Relaxed structures: Ca2PbBr6

Films of Ca2PbBr6 were cut with (10-10) or (10-11) faces. Each has the bulk's composition, and bare surfaces. Indices refer to the conventional cell of the ordered crystal (P-31m). The in-plane lattice was held at the bulk's, and all atoms relaxed.

The (10-11) surface of Ca2PbBr6 (P-31m), 9.0 Å film, relaxed in HSE06:
18
Lattice="7.3967 0 0 -3.6983 9.187 0 0 0 21.1205" pbc="T T F"
Br -2.231 6.35 6.529
Br 2.522 1.115 7.058
Br 1.284 5.108 7.662
Ca -0.122 7.717 7.699
Pb 0.2 2.283 8.252
Br 2.475 8.719 8.452
Ca 3.704 6.047 8.919
Br 4.919 3.512 9.578
Br -1.367 7.412 10.266
Br 1.367 1.982 10.854
Br 2.477 5.882 11.543
Ca 3.693 3.347 12.201
Br 4.922 0.674 12.668
Pb -0.2 7.111 12.869
Ca 0.122 1.677 13.421
Br -1.284 4.286 13.459
Br -2.522 8.278 14.063
Br 2.231 3.044 14.591

The (10-11) surface of Ca2PbBr6 (P-31m), 9.0 Å film, relaxed in PBEsol:
18
Lattice="7.2911 0 0 -3.6455 9.0318 0 0 0 21.1205" pbc="T T F"
Br -2.202 6.247 6.579
Br 2.522 1.124 7.119
Br 1.267 5.026 7.698
Ca -0.117 7.599 7.751
Pb 0.174 2.255 8.283
Br 2.444 8.585 8.557
Ca 3.658 5.947 8.947
Br 4.859 3.436 9.583
Br -1.364 7.305 10.274
Br 1.364 1.93 10.846
Br 2.432 5.799 11.538
Ca 3.633 3.288 12.173
Br 4.847 0.65 12.564
Pb -0.174 6.98 12.837
Ca 0.117 1.636 13.37
Br -1.267 4.209 13.423
Br -2.522 8.111 14.001
Br 2.202 2.988 14.541

The (10-11) surface of Ca2PbBr6 (P-31m), 9.0 Å film, relaxed in r2SCAN:
18
Lattice="7.3612 0 0 -3.6806 9.1445 0 0 0 21.1205" pbc="T T F"
Br -2.214 6.335 6.554
Br 2.558 1.127 7.104
Br 1.302 5.094 7.691
Ca -0.096 7.688 7.727
Pb 0.183 2.284 8.228
Br 2.477 8.697 8.55
Ca 3.709 6.037 8.952
Br 4.903 3.49 9.567
Br -1.332 7.374 10.289
Br 1.332 1.976 10.832
Br 2.459 5.861 11.554
Ca 3.652 3.313 12.169
Br 4.884 0.653 12.57
Pb -0.183 7.067 12.893
Ca 0.096 1.662 13.393
Br -1.302 4.256 13.429
Br -2.558 8.223 14.017
Br 2.214 3.015 14.566
